Relaxed structures from a DFT study of interstitial H near the interface of SiO2 on Si0.75Ge0.25(110) strained to Si

They can include metastable forms and reference structures, such as a clean host or a free molecule. Learned potentials proposed many of the starting structures, and made any amorphous part.

A periodic cell (Ge24H7O73Si128, charge +1), relaxed in HSE06:
232
Lattice="10.8886 0 0 0 11.5491 0 -0.1192 0.8476 31.2664" pbc="T T T"
Si 1.506 4.101 0.54
Si 1.479 0.314 0.643
Si 7.939 2.187 0.647
Si 2.87 6.035 0.676
Si 7.96 6.087 0.667
Si 1.465 7.894 0.69
Si 2.722 9.882 0.729
Si 6.648 0.231 0.837
Si 2.886 2.2 0.775
Si 8.068 9.925 0.829
Si 6.676 4.146 0.853
Si 6.695 8.037 0.865
Si -0.002 0.312 2.521
Si 9.496 2.213 2.465
Si 0.022 4.126 2.455
Si 9.493 6.022 2.484
Ge 0.007 7.95 2.593
Si 9.543 9.932 2.63
Si 4.017 6.049 2.717
Si 3.987 9.912 2.709
Si 5.356 0.248 2.768
Si 4.04 2.175 2.785
Ge 5.389 4.124 2.821
Ge 5.38 7.995 2.811
Si 8.157 2.198 4.468
Si 1.284 4.162 4.49
Si 8.195 6.043 4.505
Si 1.232 0.275 4.553
Si 6.781 0.295 4.613
Si 2.663 6.048 4.609
Si 1.302 7.947 4.625
Ge 2.642 9.91 4.649
Ge 8.179 9.908 4.607
Ge 2.613 2.2 4.65
Si 6.852 4.13 4.665
Si 6.823 7.946 4.679
Si 10.845 0.247 6.516
Ge 9.461 2.172 6.483
Ge -0.022 4.151 6.495
Si 4.08 6.045 6.505
Si 9.496 6.09 6.469
Si 5.458 0.26 6.559
Ge 4.077 2.21 6.596
Si 5.468 4.147 6.559
Si 5.431 7.973 6.576
Si 10.858 7.983 6.556
Si 4.084 9.902 6.57
Si 9.51 9.892 6.583
Ge 8.122 6.065 8.426
Ge 1.344 0.269 8.474
Si 6.791 0.268 8.489
Si 2.699 2.223 8.534
Si 8.121 2.192 8.471
Si 1.334 4.108 8.481
Si 6.773 4.104 8.494
Ge 2.715 6.053 8.473
Si 1.337 8 8.478
Si 6.747 8.009 8.526
Si 2.738 9.876 8.504
Si 8.143 9.9 8.498
Si 9.488 2.189 10.393
Si -0.013 4.086 10.408
Si 4.077 6.09 10.429
Ge 9.547 6.065 10.398
Si 0.018 8.025 10.43
Si 9.513 9.903 10.41
Si -0.037 11.822 10.438
Ge 5.404 11.817 10.444
Si 4.01 2.204 10.465
Ge 5.414 4.127 10.458
Si 5.428 7.99 10.479
Si 4.035 9.863 10.47
Si 8.134 2.195 12.321
Si 1.32 4.102 12.348
Si 2.677 2.188 12.392
Si 6.785 4.095 12.408
Ge 2.674 6.069 12.351
Ge 8.136 6.056 12.383
Si 1.308 8.027 12.403
Si 6.744 7.995 12.434
Si 2.709 9.903 12.417
Ge 8.162 9.902 12.383
Si 1.345 11.806 12.354
Si 6.778 11.838 12.4
Si 4.059 2.173 14.295
Ge 9.524 2.219 14.253
Si 5.425 4.073 14.32
Si 0.013 4.156 14.294
Ge 4.104 6.07 14.328
Si 9.537 6.067 14.303
Si -0.025 7.985 14.349
Ge 0.019 11.781 14.344
Si 5.421 11.829 14.321
Si 5.427 8.04 14.392
Si 4.034 9.925 14.386
Si 9.488 9.866 14.371
Si 1.467 4.101 16.146
Si 6.745 4.093 16.248
Ge 8.079 6.061 16.188
Si 2.785 2.17 16.253
Ge 8.201 2.195 16.273
Si 2.735 6.038 16.265
Si 8.079 9.912 16.254
Si 6.754 11.827 16.255
Si 1.362 11.852 16.329
Ge 1.313 7.976 16.356
Si 6.692 8.025 16.386
Si 2.716 9.927 16.373
Si 9.524 5.945 18.041
Si 0.197 4.202 18.06
Si 4.123 2.182 18.201
Si 9.675 2.337 18.178
Si 5.455 4.106 18.213
Si 4.047 5.984 18.201
Si 10.666 7.982 18.24
Si 9.416 9.98 18.158
Si -0.03 11.822 18.249
Si 5.451 11.794 18.215
Si 5.291 7.947 18.367
Si 3.997 9.974 18.384
O 8.613 5.51 19.35
H 3.199 2.183 19.373
O 8.664 2.764 19.412
O 1.046 4.35 19.481
O 6.431 11.725 19.541
O 6.404 4.1 19.568
O 3.13 5.961 19.565
O 8.539 10.12 19.552
O 0.85 11.593 19.624
O 6.112 7.686 19.797
O 3.111 10.269 19.76
Si 7.975 4.138 19.925
Si 1.922 5.338 20.42
Si 0.285 7.924 20.517
Si 7.438 10.865 20.455
Si 1.758 10.654 20.574
O 1.042 6.563 20.997
O 1.052 9.268 21.015
H 9.856 7.933 21.182
Si 6.132 8.199 21.32
O 6.685 9.716 21.314
O 8.245 4.172 21.495
O 8.099 11.893 21.515
O 2.494 4.506 21.673
O 4.651 8.237 21.992
O 1.93 11.464 21.961
O 6.993 7.231 22.321
O 3.093 2.1 22.604
O 4.951 3.974 22.575
Si 3.356 3.69 22.733
Si 8.709 4.613 22.948
Si 7.714 0.842 22.997
O 6.631 2.025 22.997
O 9.178 6.167 23.071
Si 2.075 0.983 23.159
O 9.95 3.721 23.441
Si 8.096 7.286 23.518
Si 6.085 3.414 23.595
Si 4.469 8.348 23.591
O 0.706 1.696 23.657
O 8.433 8.876 23.683
O 9.044 1.266 23.786
O 7.359 4.386 23.837
O 7.026 11.184 23.793
O 3.231 9.29 23.968
H 0.386 9.619 24.135
Si 10.205 2.305 24.174
O 4.157 6.875 24.206
O 2.945 4.067 24.266
O 5.834 8.937 24.252
Si 7.235 9.729 24.401
O 2.649 11.755 24.465
O 5.341 3.241 25.035
O 0.813 9.861 24.957
Si 2.386 10.238 24.967
O 7.821 6.888 25.101
Si 3.906 3.795 25.545
Si 3.65 6.687 25.73
O 10.103 2.575 25.781
O 2.045 6.923 25.829
O 7.595 9.944 25.97
O 10.308 7.146 26.121
O 4.053 5.228 26.295
Si 8.827 6.505 26.305
O 9.028 4.916 26.406
H 6.691 0.744 26.538
O 3.245 2.696 26.512
O 2.857 10.014 26.507
O 4.38 7.843 26.582
Si 0.839 6.999 26.877
Si 9.453 3.456 26.966
Si 6.749 10.901 26.974
O 5.293 10.291 27.167
Si 4.07 9.27 27.27
O 8.129 2.802 27.643
O 8.269 7.173 27.718
O 1.387 1.298 27.816
Si 2.663 2.287 27.944
O 0.892 5.74 27.858
O 1.014 8.259 27.881
O 10.48 3.585 28.212
H 9.152 8.619 28.268
O 7.472 10.802 28.434
O 9.868 11.975 28.534
O 2.174 3.62 28.721
O 9.677 9.37 28.66
O 3.77 1.507 28.828
Si 0.8 4.462 28.818
O 7.412 5.003 28.849
O 3.862 8.896 28.835
Si 7.45 3.401 28.99
Si 7.438 6.584 29.016
Si 0.542 12.126 28.971
O 5.923 2.916 29.086
O 5.938 7.182 29.057
Si 0.462 9.128 29.072
O 1.07 10.595 29.098
Si 8.888 10.853 29.115
Si 4.773 8.006 29.847
Si 4.812 2.096 29.915
O 8.301 2.976 30.309
O 8.314 7.014 30.315
O 0.626 1.282 30.411
O 0.563 4.888 30.357
O 0.466 8.516 30.536
O 3.79 7 30.646
O 8.873 10.809 30.695
O 5.559 0.936 30.752
H 3.535 10.747 30.844
O 3.988 3.047 30.921
O 5.531 9.008 30.854
H 5.61 5.04 30.976

A periodic cell (Ge24H7O73Si128, net moment 1 μB), relaxed in HSE06:
232
Lattice="10.8886 0 0 0 11.5491 0 -0.1192 0.8476 31.2664" pbc="T T T"
Si 1.509 4.098 0.558
Si 7.962 6.083 0.641
Si 1.502 0.326 0.654
Si 7.933 2.168 0.656
Si 2.859 6.042 0.686
Si 1.464 7.906 0.669
Si 2.728 9.884 0.733
Si 2.903 2.209 0.795
Si 8.055 9.938 0.821
Si 6.625 0.226 0.871
Si 6.682 4.139 0.854
Si 6.7 8.035 0.854
Si -0.001 0.306 2.523
Si 9.494 2.206 2.472
Si 0.015 4.125 2.463
Si 9.49 6.026 2.473
Ge 0.01 7.953 2.583
Si 9.535 9.929 2.625
Si 4.022 6.049 2.722
Si 3.988 9.909 2.716
Si 5.344 0.252 2.799
Si 4.049 2.187 2.805
Ge 5.403 4.13 2.829
Ge 5.388 7.995 2.808
Si 8.158 2.196 4.474
Si 1.28 4.164 4.494
Si 8.201 6.046 4.501
Si 1.232 0.272 4.553
Si 6.783 0.293 4.627
Si 2.663 6.049 4.61
Si 1.295 7.945 4.621
Ge 8.182 9.906 4.608
Ge 2.606 2.202 4.655
Si 6.859 4.133 4.673
Si 6.824 7.945 4.681
Ge 2.64 9.905 4.652
Si 10.847 0.244 6.517
Ge 9.463 2.17 6.486
Ge -0.024 4.152 6.499
Si 4.079 6.044 6.506
Si 9.495 6.091 6.469
Si 5.456 0.258 6.567
Ge 4.074 2.21 6.596
Si 5.468 4.147 6.562
Si 5.431 7.972 6.575
Si 10.86 7.982 6.557
Si 4.082 9.899 6.571
Si 9.509 9.889 6.586
Ge 8.12 6.064 8.424
Ge 1.344 0.267 8.474
Si 6.79 0.266 8.493
Si 2.699 2.222 8.536
Si 8.121 2.19 8.471
Si 1.333 4.107 8.483
Si 6.772 4.102 8.496
Ge 2.715 6.051 8.474
Si 1.336 7.998 8.479
Si 6.745 8.008 8.527
Si 2.738 9.873 8.505
Si 8.142 9.898 8.499
Si 9.486 2.187 10.392
Si -0.014 4.083 10.409
Si 4.075 6.087 10.429
Ge 9.544 6.063 10.397
Si 0.017 8.022 10.431
Si 9.511 9.9 10.412
Si -0.038 11.819 10.437
Ge 5.402 11.814 10.446
Si 4.008 2.201 10.467
Ge 5.413 4.124 10.46
Si 5.428 7.987 10.479
Si 4.034 9.86 10.471
Si 8.132 2.192 12.318
Si 1.318 4.1 12.348
Si 2.675 2.186 12.392
Si 6.782 4.092 12.41
Ge 2.673 6.066 12.351
Ge 8.135 6.053 12.383
Si 1.306 8.023 12.405
Si 6.743 7.992 12.433
Si 2.707 9.899 12.416
Ge 8.161 9.898 12.385
Si 1.344 11.803 12.353
Si 6.775 11.835 12.4
Ge 9.524 2.216 14.246
Si 4.056 2.169 14.296
Si 5.423 4.069 14.323
Si 0.011 4.153 14.293
Ge 4.1 6.066 14.329
Si 9.533 6.063 14.303
Ge 0.017 11.777 14.342
Si 5.418 11.825 14.318
Si -0.027 7.98 14.351
Si 5.426 8.035 14.39
Si 4.031 9.92 14.384
Si 9.485 9.862 14.374
Si 1.462 4.097 16.147
Ge 8.077 6.055 16.189
Si 6.756 11.825 16.247
Si 2.78 2.166 16.252
Ge 8.203 2.191 16.264
Si 6.743 4.088 16.251
Si 2.729 6.034 16.264
Si 8.077 9.908 16.257
Si 1.358 11.847 16.326
Ge 1.304 7.971 16.361
Si 6.69 8.02 16.383
Si 2.711 9.921 16.369
Si 9.518 5.936 18.045
Si 0.195 4.196 18.063
Si 4.119 2.177 18.197
Si 9.674 2.327 18.17
Si 5.451 4.101 18.217
Si 4.042 5.98 18.199
Si 10.655 7.974 18.245
Si 9.409 9.975 18.166
Si -0.03 11.813 18.248
Si 5.453 11.793 18.202
Si 5.287 7.943 18.36
Si 4.001 9.973 18.372
O 8.605 5.494 19.348
H 3.198 2.172 19.371
O 8.645 2.748 19.386
O 1.047 4.341 19.481
O 6.43 11.727 19.525
O 6.396 4.092 19.572
O 3.12 5.96 19.558
O 8.533 10.125 19.558
O 0.859 11.588 19.613
O 3.128 10.282 19.746
O 6.105 7.679 19.785
Si 7.97 4.12 19.926
Si 1.919 5.334 20.424
Si 0.287 7.925 20.521
Si 7.422 10.866 20.459
Si 1.774 10.655 20.569
O 1.031 6.556 20.991
O 1.083 9.258 20.981
H 9.862 7.954 21.19
Si 6.125 8.187 21.315
O 6.652 9.715 21.292
O 8.263 4.127 21.487
O 8.066 11.901 21.517
O 2.498 4.511 21.674
O 1.956 11.468 21.942
O 4.648 8.197 21.991
O 7.013 7.22 22.282
O 3.078 2.103 22.59
O 4.945 3.968 22.579
Si 3.35 3.687 22.741
Si 8.72 4.596 22.94
Si 7.692 0.829 23.013
O 6.593 2.002 23.028
O 9.188 6.152 23.013
Si 2.07 0.977 23.154
O 9.961 3.715 23.445
Si 8.114 7.273 23.486
O 0.694 1.681 23.636
Si 6.077 3.411 23.607
Si 4.469 8.326 23.594
O 8.438 8.863 23.663
O 9.023 1.282 23.776
O 7.363 4.372 23.815
O 7.027 11.151 23.791
O 3.258 9.304 23.957
Si 10.203 2.292 24.179
O 4.106 6.869 24.215
O 5.851 8.891 24.229
O 2.933 4.057 24.27
Si 7.242 9.698 24.411
O 2.667 11.775 24.461
H 0.452 9.117 24.75
O 0.826 9.997 24.781
O 5.337 3.28 25.05
O 7.843 6.851 25.048
Si 2.41 10.253 24.952
Si 3.891 3.806 25.56
O 10.119 2.552 25.784
Si 3.609 6.707 25.752
O 2.009 6.974 25.869
O 7.577 9.9 25.975
H 9.944 11.266 26.03
O 10.297 7.154 26.142
O 9.067 4.89 26.344
O 3.998 5.241 26.308
Si 8.815 6.483 26.293
O 3.253 2.696 26.525
O 2.882 10.014 26.488
H 6.683 12.251 26.465
O 4.384 7.847 26.579
Si 0.811 7.051 26.949
Si 9.469 3.452 26.961
Si 6.776 10.891 26.991
O 5.313 10.283 27.204
Si 4.083 9.273 27.281
O 8.144 2.812 27.648
O 8.135 7.042 27.644
O 1.384 1.321 27.828
O 0.895 5.786 27.919
O 1.006 8.327 27.903
Si 2.658 2.297 27.959
O 10.493 3.609 28.205
O 7.498 10.9 28.434
O 9.877 12.055 28.61
O 2.186 3.648 28.72
O 9.693 9.452 28.735
O 3.759 1.514 28.849
Si 0.805 4.477 28.834
O 3.862 8.881 28.84
O 7.389 4.963 28.944
Si 7.467 3.367 29.012
Si 7.428 6.559 29.005
Si 0.554 12.138 28.999
O 5.946 2.855 29.104
O 5.921 7.147 29.094
Si 0.364 9.202 29.078
Si 8.936 10.832 29.113
O 1.123 10.63 29.153
Si 4.808 2.084 29.934
Si 4.764 7.991 29.854
O 8.316 2.931 30.334
O 8.312 6.991 30.305
O 0.685 1.339 30.427
O 0.561 4.862 30.385
O 0.488 8.531 30.539
O 3.777 6.992 30.662
O 8.83 10.907 30.715
O 5.515 0.924 30.807
O 3.995 3.061 30.932
O 5.51 8.999 30.87
H 3.558 10.752 30.865
H 5.585 5.029 31.008

A periodic cell (Ge24H7O73Si128, charge -1), relaxed in HSE06:
232
Lattice="10.8886 0 0 0 11.5491 0 -0.1192 0.8476 31.2664" pbc="T T T"
Si 7.929 2.201 0.641
Si 1.467 4.067 0.585
Si 1.51 0.31 0.658
Si 2.796 6.012 0.702
Si 8.029 5.991 0.671
Si 1.444 7.902 0.654
Si 6.733 7.952 0.723
Si 2.736 9.866 0.728
Si 8.033 9.908 0.735
Si 6.652 0.235 0.822
Si 2.889 2.202 0.821
Si 6.652 4.135 0.911
Si 10.861 0.282 2.505
Si 9.476 2.192 2.471
Si -0.01 4.104 2.488
Si 9.483 6.013 2.533
Ge -0.009 7.949 2.573
Si 9.492 9.906 2.583
Si 4.02 6.054 2.71
Ge 5.454 7.965 2.738
Si 4.027 9.872 2.691
Si 5.361 0.234 2.762
Si 4.047 2.156 2.82
Ge 5.366 4.113 2.86
Si 1.221 0.237 4.533
Si 8.144 2.18 4.47
Si 1.288 4.147 4.49
Si 8.193 6.032 4.535
Si 6.774 0.274 4.612
Si 2.66 6.046 4.597
Si 1.29 7.94 4.605
Ge 2.657 9.884 4.624
Ge 8.173 9.889 4.59
Ge 2.592 2.17 4.655
Si 6.847 4.119 4.683
Si 6.814 7.93 4.668
Si 10.843 0.222 6.503
Ge 9.463 2.154 6.472
Ge -0.021 4.137 6.493
Si 4.072 6.033 6.497
Si 9.498 6.077 6.483
Si 10.858 7.972 6.547
Si 5.451 0.242 6.554
Ge 4.065 2.19 6.593
Si 5.457 4.131 6.565
Si 5.424 7.96 6.563
Si 4.076 9.886 6.562
Si 9.5 9.874 6.57
Ge 8.116 6.051 8.428
Ge 1.338 0.253 8.464
Si 6.787 0.253 8.479
Si 2.695 2.207 8.533
Si 8.122 2.177 8.459
Si 1.33 4.093 8.478
Si 6.767 4.087 8.494
Ge 2.71 6.04 8.466
Si 1.331 7.987 8.47
Si 6.739 7.995 8.516
Si 2.734 9.861 8.497
Si 8.138 9.884 8.486
Si 9.482 2.175 10.383
Si -0.017 4.072 10.403
Si 4.072 6.076 10.42
Ge 9.54 6.052 10.396
Si 0.014 8.011 10.423
Si 9.507 9.888 10.4
Ge 5.401 11.803 10.434
Si 10.847 11.808 10.428
Si 4.005 2.189 10.463
Ge 5.411 4.112 10.457
Si 5.425 7.976 10.471
Si 4.031 9.849 10.463
Si 8.129 2.182 12.308
Si 1.315 4.09 12.341
Ge 2.671 6.056 12.341
Si 1.34 11.793 12.345
Si 2.672 2.176 12.388
Si 6.779 4.083 12.408
Ge 8.132 6.044 12.38
Si 1.303 8.014 12.396
Si 6.739 7.983 12.427
Si 2.705 9.89 12.409
Ge 8.159 9.889 12.374
Si 6.772 11.825 12.389
Ge 9.521 2.208 14.236
Si 4.053 2.161 14.291
Si 0.009 4.145 14.286
Si 5.421 4.061 14.321
Ge 4.099 6.059 14.318
Si 9.531 6.057 14.299
Si -0.027 7.972 14.343
Ge 0.016 11.769 14.335
Si 5.415 11.816 14.307
Si 5.424 8.028 14.385
Si 4.028 9.912 14.378
Si 9.483 9.853 14.362
Si 1.462 4.09 16.138
Si 2.781 2.159 16.248
Si 6.74 4.082 16.25
Ge 8.072 6.051 16.182
Si 8.076 9.9 16.244
Si 6.753 11.817 16.234
Ge 8.2 2.185 16.252
Si 2.731 6.027 16.254
Si 1.356 11.841 16.321
Ge 1.306 7.965 16.353
Si 6.684 8.016 16.382
Si 2.712 9.917 16.367
Si 0.19 4.191 18.049
Si 9.517 5.933 18.033
Si 9.411 9.966 18.149
Si 4.122 2.174 18.194
Si 9.67 2.321 18.156
Si 5.453 4.1 18.221
Si 4.04 5.978 18.191
Si 10.659 7.968 18.236
Si -0.033 11.807 18.241
Si 5.456 11.789 18.192
Si 5.282 7.941 18.366
Si 3.997 9.975 18.375
O 8.602 5.493 19.333
H 3.201 2.163 19.367
O 8.637 2.746 19.364
O 1.04 4.337 19.466
O 3.107 5.963 19.541
O 8.53 10.105 19.536
O 6.444 11.728 19.504
O 6.399 4.094 19.575
O 0.852 11.586 19.608
O 3.126 10.3 19.747
O 6.09 7.671 19.791
Si 7.977 4.119 19.922
Si 1.912 5.329 20.412
Si 7.43 10.86 20.441
Si 0.284 7.923 20.516
Si 1.768 10.661 20.573
O 1.023 6.549 20.979
O 1.087 9.254 20.966
H 9.858 7.959 21.176
Si 6.116 8.192 21.321
O 6.646 9.718 21.267
O 8.305 4.122 21.472
O 8.096 11.892 21.483
O 2.497 4.501 21.649
O 1.93 11.473 21.945
O 4.638 8.22 21.989
O 7.007 7.229 22.282
O 4.948 3.953 22.529
O 3.068 2.099 22.575
Si 3.354 3.681 22.72
Si 8.731 4.605 22.936
Si 7.711 0.828 22.98
O 6.63 2.017 22.962
O 9.191 6.163 22.979
Si 2.065 0.978 23.165
O 9.953 3.708 23.458
Si 8.12 7.28 23.485
Si 6.087 3.408 23.56
Si 4.454 8.341 23.599
O 8.424 8.878 23.645
O 0.699 1.689 23.662
O 7.011 11.159 23.735
O 9.04 1.257 23.753
O 7.352 4.391 23.775
O 3.224 9.297 23.958
Si 10.194 2.285 24.2
O 2.954 4.071 24.242
O 4.111 6.871 24.196
O 5.834 8.922 24.222
Si 7.233 9.721 24.396
O 2.688 11.772 24.453
O 0.821 10.06 24.858
O 5.345 3.248 24.994
O 7.867 6.85 25.032
H 0.384 9.224 25.021
Si 2.418 10.261 24.982
Si 3.918 3.805 25.528
Si 3.647 6.697 25.745
O 10.068 2.517 25.797
O 2.05 6.939 25.892
O 7.582 9.969 25.946
O 10.344 7.157 26.083
O 9.129 4.899 26.285
O 4.06 5.23 26.274
Si 8.846 6.495 26.294
H 6.551 12.255 26.42
O 3.261 2.704 26.482
O 4.432 7.847 26.54
O 2.941 10.016 26.494
Si 0.824 7.052 26.941
Si 9.453 3.473 26.966
Si 6.76 10.921 26.987
Si 4.111 9.235 27.305
O 5.355 10.229 27.295
O 8.214 7.099 27.611
O 8.117 2.901 27.676
O 1.444 1.337 27.82
Si 2.695 2.341 27.938
O 1.026 8.357 27.857
O 0.865 5.825 27.96
O 10.524 3.601 28.175
O 7.551 11.034 28.38
O 9.936 12.092 28.576
O 2.207 3.695 28.677
O 9.742 9.514 28.672
O 3.828 1.597 28.814
Si 0.804 4.486 28.83
O 3.824 8.787 28.829
O 7.469 5.153 28.864
Si 7.47 3.593 29.015
Si 0.397 9.23 29.042
Si 0.604 12.156 28.982
Si 7.497 6.859 29.093
O 1.177 10.648 29.136
Si 8.974 10.878 29.068
O 5.948 3.047 29.16
O 5.789 6.901 29.155
H 7.511 8.358 29.424
Si 4.698 7.843 29.841
Si 4.839 2.189 29.924
O 8.313 3.072 30.334
O 0.729 1.345 30.419
O 0.568 4.812 30.395
O 8.54 6.636 30.458
O 0.5 8.555 30.505
O 3.627 6.905 30.632
O 8.866 10.946 30.675
O 5.537 0.995 30.761
O 3.962 3.083 30.949
O 5.374 8.859 30.913
H 3.559 10.748 30.853
H 5.576 5.047 31.051

A periodic cell (Ge24H7O73Si128, charge -1), relaxed in HSE06:
232
Lattice="10.8886 0 0 0 11.5491 0 -0.1192 0.8476 31.2664" pbc="T T T"
Si 1.418 4.098 0.523
Si 1.476 0.343 0.577
Si 2.859 2.256 0.728
Si 8.286 2.28 0.71
Si 2.832 6.018 0.684
Si 7.993 6.067 0.668
Si 1.47 7.914 0.667
Si 2.729 9.909 0.71
Si 8.036 10.102 0.742
Si 6.792 8.079 0.754
Si 6.741 0.501 0.879
Si 6.824 4.064 0.942
Si 0.011 0.356 2.514
Si 0.006 4.13 2.495
Si 9.52 6.05 2.487
Ge 0.023 7.988 2.587
Si 9.544 9.973 2.551
Si 5.367 0.329 2.739
Si 9.49 2.236 2.661
Si 4.019 6.086 2.711
Ge 5.418 8.034 2.707
Si 4.025 9.964 2.677
Si 4.026 2.229 2.751
Ge 5.395 4.165 2.799
Si 1.25 0.289 4.536
Si 1.306 4.208 4.491
Si 8.192 6.069 4.487
Ge 8.185 9.943 4.549
Si 6.781 0.334 4.605
Ge 2.61 2.231 4.625
Si 8.178 2.224 4.599
Si 2.679 6.098 4.613
Si 1.311 7.991 4.621
Si 6.824 7.979 4.622
Ge 2.677 9.937 4.63
Si 6.847 4.151 4.665
Si 10.855 0.268 6.505
Ge -0.013 4.18 6.494
Si 4.095 6.078 6.505
Si 9.498 6.117 6.451
Si 5.451 8.002 6.544
Si 10.859 8.014 6.545
Si 9.506 9.919 6.548
Si 5.469 0.28 6.552
Ge 4.084 2.232 6.568
Ge 9.475 2.195 6.576
Si 5.474 4.175 6.558
Si 4.098 9.923 6.564
Ge 8.13 6.083 8.41
Ge 1.353 0.282 8.461
Si 6.799 0.287 8.485
Si 2.708 2.241 8.512
Si 8.134 2.209 8.534
Si 1.343 4.13 8.474
Si 6.781 4.12 8.493
Ge 2.722 6.078 8.468
Si 1.337 8.021 8.469
Si 6.758 8.03 8.504
Si 2.747 9.89 8.494
Si 8.153 9.922 8.477
Si -0.025 0.284 10.432
Si 4.013 2.216 10.448
Si 9.499 2.201 10.435
Si 0 4.099 10.405
Si 4.083 6.106 10.423
Ge 9.553 6.076 10.384
Si 0.024 8.038 10.423
Si 9.52 9.916 10.395
Ge 5.408 11.828 10.434
Ge 5.419 4.141 10.45
Si 5.44 8.004 10.462
Si 4.042 9.873 10.461
Si 8.141 2.201 12.347
Si 1.329 4.11 12.343
Ge 2.684 6.078 12.346
Si 1.354 11.81 12.348
Si 2.685 2.194 12.379
Si 6.787 4.102 12.401
Ge 8.143 6.061 12.369
Si 1.313 8.033 12.397
Si 6.751 8.002 12.421
Si 2.718 9.907 12.408
Ge 8.169 9.909 12.369
Si 6.781 11.845 12.391
Si 4.063 2.171 14.284
Ge 9.532 2.22 14.271
Si 5.429 4.073 14.311
Si 0.02 4.157 14.288
Ge 4.109 6.072 14.325
Si 9.542 6.067 14.289
Si -0.02 7.985 14.34
Ge 0.026 11.78 14.339
Si 5.428 11.827 14.31
Si 5.439 8.039 14.384
Si 4.042 9.922 14.375
Si 9.492 9.866 14.36
Si 1.469 4.098 16.141
Si 2.784 2.163 16.238
Si 6.753 4.086 16.234
Ge 8.09 6.052 16.176
Si 8.092 9.905 16.249
Si 6.767 11.821 16.24
Ge 8.212 2.189 16.289
Si 2.736 6.035 16.26
Ge 1.311 7.971 16.35
Si 1.361 11.844 16.327
Si 6.704 8.015 16.38
Si 2.719 9.919 16.356
Si 9.53 5.93 18.032
Si 0.205 4.186 18.06
Si 4.126 2.168 18.178
Si 9.68 2.324 18.198
Si 5.453 4.094 18.186
Si 4.047 5.971 18.192
Si 10.672 7.964 18.241
Si 9.421 9.964 18.161
Si 5.459 11.782 18.187
Si 4.015 9.956 18.349
Si -0.019 11.805 18.26
Si 5.3 7.928 18.357
O 8.608 5.502 19.333
H 3.212 2.168 19.359
O 8.684 2.766 19.437
O 6.403 4.079 19.536
O 1.063 4.325 19.475
O 8.528 10.097 19.544
O 6.435 11.719 19.513
O 3.141 5.939 19.564
O 0.875 11.569 19.622
O 3.14 10.249 19.725
O 6.092 7.664 19.799
Si 7.966 4.138 19.922
Si 1.94 5.306 20.425
Si 7.424 10.851 20.443
Si 0.303 7.896 20.519
Si 1.797 10.623 20.559
O 1.05 6.527 20.994
O 1.099 9.231 20.973
H 9.88 7.923 21.189
Si 6.111 8.186 21.324
O 6.648 9.709 21.282
O 8.181 4.205 21.492
O 8.085 11.886 21.488
O 2.517 4.466 21.666
O 2.019 11.42 21.932
O 4.634 8.213 21.998
O 6.997 7.222 22.301
O 3.146 2.056 22.576
O 4.968 3.962 22.584
Si 3.377 3.647 22.735
Si 8.706 4.604 22.941
Si 7.716 0.818 22.986
O 6.646 2.015 22.998
Si 2.12 0.938 23.135
O 9.176 6.159 23.053
O 9.955 3.677 23.334
O 0.732 1.667 23.537
Si 8.1 7.29 23.504
Si 6.098 3.397 23.613
Si 4.442 8.321 23.605
O 9.064 1.233 23.744
O 8.417 8.881 23.657
O 7.009 11.155 23.747
O 7.376 4.364 23.855
O 3.213 9.272 23.984
Si 10.242 2.27 24.089
O 4.084 6.841 24.181
O 5.824 8.906 24.234
O 2.936 3.991 24.262
Si 7.22 9.717 24.405
O 2.675 11.746 24.466
O 0.803 10.044 24.875
O 5.339 3.224 25.038
Si 2.399 10.236 25.002
O 7.836 6.906 25.081
H 0.347 9.23 25.089
Si 3.892 3.745 25.558
O 10.206 2.564 25.683
Si 3.601 6.655 25.723
O 2.004 6.925 25.878
O 7.567 9.959 25.96
O 9.247 4.953 26.15
O 10.293 7.291 26.182
O 4.001 5.192 26.277
Si 8.858 6.506 26.274
H 6.411 12.209 26.278
O 3.273 2.639 26.533
O 4.408 7.788 26.521
O 2.91 9.957 26.519
Si 9.444 3.479 26.778
Si 6.701 10.937 26.944
Si 0.811 7.006 26.966
O 7.941 2.952 27.114
Si 4.102 9.173 27.298
O 5.342 10.164 27.275
O 1.416 1.175 27.739
O 8.176 6.881 27.699
O 0.755 5.655 27.805
Si 2.615 2.22 27.94
O 1.081 8.182 28.019
O 10.297 3.546 28.162
O 7.442 11.178 28.335
H 9.106 8.476 28.38
O 9.89 12.123 28.391
Si 7.303 3.164 28.603
O 2.022 3.55 28.643
O 9.63 9.24 28.636
O 5.708 3.018 28.796
Si 0.654 4.389 28.786
O 3.9 8.681 28.823
O 3.685 1.497 28.913
Si 0.518 12.059 28.907
O 7.607 4.702 28.996
Si 7.464 6.306 29.059
O 5.934 6.857 29.104
Si 0.275 9.093 29.089
O 0.984 10.535 29.084
Si 8.51 11.994 29.206
O 7.97 1.956 29.437
Si 4.827 7.813 29.842
Si 4.761 2.242 29.872
O 0.652 1.269 30.335
O 0.489 4.845 30.325
O 8.332 6.852 30.313
O 0.402 8.534 30.596
O 8.763 11.235 30.604
O 3.822 6.898 30.713
O 5.625 8.888 30.74
O 5.608 1.244 30.799
O 3.915 3.232 30.828
H 3.573 10.764 30.844
H 5.788 4.924 31.037
